Relaxed surfaces of CsTl3Sn4S5Te (P21)

Miller indices refer to the conventional cell with roughly a = 15.3 Å, b = 8.2 Å, c = 7.2 Å, beta = 108.5°. A slab's termination, or an adsorbate's site, needn't be the most stable one. Unless it was free, the lattice is the bulk crystal's, which may come from another functional.

A (110) slab (4 Cs, 20 S, 16 Sn, 4 Te and 12 Tl atoms), relaxed in r2SCAN+rVV10 with the first 21 atoms held:
56
Lattice="7.2813 0 0 4.998 16.8968 0 0 0 30.0185" pbc="T T F"
Te 5.374 5.925 12.098
Te 6.905 13.856 12.373
S 5.584 10.273 12.542
Sn 2.398 4.407 12.895
Tl 1.678 0.342 13.021
S 7.456 2.889 13.249
Tl 3.506 8.451 13.396
Sn 4.37 12.315 13.365
S 9.245 10.896 13.749
Cs 5.397 0.448 14.726
Tl 7.086 9.218 14.826
Tl 8.773 13.519 15.193
Tl 5.603 4.57 15.265
S 6.696 11.792 16.225
Cs 1.884 5.924 16.305
S 3.533 2.742 16.468
Sn 4.028 10.302 16.59
Tl 5.194 14.275 16.629
Sn 1.319 1.434 16.671
S 10.315 12.444 17.417
S 7.106 3.334 17.503
Tl 8.642 10.038 8.482
Tl 5.575 0.829 8.672
Cs 1.936 2.219 9.213
S 6.772 8.019 9.219
Sn 4.384 6.699 9.472
S 8.57 15.906 9.499
Tl 5.213 10.616 9.704
Sn 6.262 14.643 9.671
S 3.086 8.712 10.332
S 1.729 5.237 10.604
S 12.127 16.568 10.653
S 10.557 12.913 11.026
Sn 5.979 3.276 11.228
Sn 8.002 7.484 11.352
Sn 8.292 11.439 11.52
Sn 9.817 15.289 11.616
S 3.748 2.35 12.158
S 9.016 9.092 17.575
S 10.538 16.662 18.029
Sn 5.904 7.04 18.061
Sn 7.881 11.295 18.338
Sn 8.234 15.121 18.5
Sn 4.829 2.172 18.594
S 3.747 6.139 19.128
Te 5.375 9.626 19.144
Te 1.962 0.657 19.382
S 5.551 14.032 19.541
Tl 1.684 3.991 19.736
S 7.518 6.478 19.934
Sn 9.581 8.144 19.919
Tl 10.748 12.152 20.322
Sn 11.517 16.044 20.375
S 9.185 14.612 20.747
Tl 7.225 12.577 21.32
Cs 5.349 4.599 21.606

A (22-1) slab (8 Cs, 40 S, 32 Sn, 8 Te and 24 Tl atoms), relaxed in r2SCAN+rVV10 with the first 40 atoms held:
112
Lattice="16.5821 0 0 8.1823 15.6055 0 0 0 30.3077" pbc="T T F"
S 4.273 2.959 12.671
Te 19.221 6.436 13.023
S 17.083 9.835 12.99
S 12.256 1.475 13.301
S 15.257 6.711 13.278
S 17.028 3.207 13.355
S 7.852 10.325 13.375
S 13.254 9.977 13.51
Te 22.463 13.814 13.637
S 8.548 1.634 13.945
S 20.569 10.504 13.904
S 18.492 13.73 14.006
Cs 2.54 0.565 14.58
Tl 15.112 1.362 14.769
Sn 10.732 8.833 14.849
Sn 15.126 8.887 14.785
Sn 12.37 5.001 14.941
Sn 16.604 5.212 14.878
Tl 12.663 12.495 14.887
Sn 6.396 0.637 14.959
Cs 7.745 4.971 14.987
Sn 10.495 0.449 15.095
Tl 6.034 8.77 15.083
Tl 8.636 12.603 15.215
Sn 16.337 12.475 15.262
Tl 18.696 8.848 15.359
Tl 3.874 4.395 15.518
Sn 20.309 12.462 15.459
S 14.46 3.98 16.001
S 10.688 10.856 16.319
Te 12.827 7.457 16.352
S 5.862 2.496 16.631
S 8.862 7.732 16.608
S 10.633 4.228 16.685
S 18.039 11.345 16.705
S 6.86 10.998 16.839
Te 16.069 14.835 16.966
S 14.174 11.525 17.234
S 2.154 2.655 17.275
S 12.098 14.751 17.335
Cs 3.961 2.951 8.218
Sn 6.732 6.575 8.238
Sn 8.991 2.824 8.51
Tl 8.825 10.489 8.456
Sn 12.337 10.128 8.896
Sn 9.999 14 8.856
Tl 21.483 10.793 8.976
Tl 16.798 2.267 9.289
Te 9.196 5.606 9.372
S 6.875 8.753 9.543
S 6.755 2.202 9.924
S 10.766 2.033 10.047
S 5.012 5.649 10.018
S 14.282 9.147 10.031
Te 12.353 12.867 10.035
S 19.65 8.984 10.111
S 2.145 0.507 10.278
S 14.914 0.611 10.593
S 8.392 12.827 10.616
S 10.393 9.52 10.67
Cs 16.938 15.073 11.131
Cs 13.842 3.938 11.396
Sn 17.088 7.83 11.443
Sn 6.433 4.099 11.532
Sn 4.814 7.885 11.462
Tl 4.988 0.329 11.573
Sn 2.185 3.984 11.639
Tl 18.92 11.447 11.559
Sn 20.831 15.297 11.577
Tl 14.956 11.39 11.654
Tl 12.567 7.697 11.838
Tl 8.417 7.661 11.907
Sn 8.252 15.071 11.979
Tl 10.083 3.607 12.188
Sn 22.481 11.318 12.19
Sn 10.135 11.527 12.167
Cs 12.754 1.598 17.902
Tl 8.769 2.343 17.961
Sn 8.806 9.913 17.968
Sn 5.89 6.108 18.241
Sn 21.056 9.879 18.2
Tl 22.792 13.646 18.182
Cs 17.727 6.011 18.302
Sn 10.166 6.172 18.303
Sn 4.151 1.513 18.387
Sn 16.685 1.534 18.465
Tl 16.208 9.814 18.461
Sn 10 13.614 18.594
Tl 18.6 13.582 18.642
Tl 12.385 9.805 18.657
Sn 13.877 13.452 18.857
S 7.942 4.924 19.04
Tl 13.802 5.464 19.192
S 20.806 11.88 19.7
S 19.098 8.665 19.817
S 16.109 3.543 19.909
S 4.192 5.192 19.958
Te 6.467 8.464 19.96
S 11.557 12.303 19.98
S 16.951 11.911 20.23
S 7.779 12.63 20.417
S 14.271 0.186 20.525
S 12.403 3.558 20.548
Te 1.791 0.279 20.561
Tl 9.643 10.536 21.129
Cs 6.435 2.965 21.298
Sn 4.071 7.345 21.35
Sn 18.885 10.846 21.286
Tl 1.884 3.389 21.437
Sn 14.317 2.513 21.681
Tl 5.893 11.128 21.915
Sn 24.178 14.667 21.947
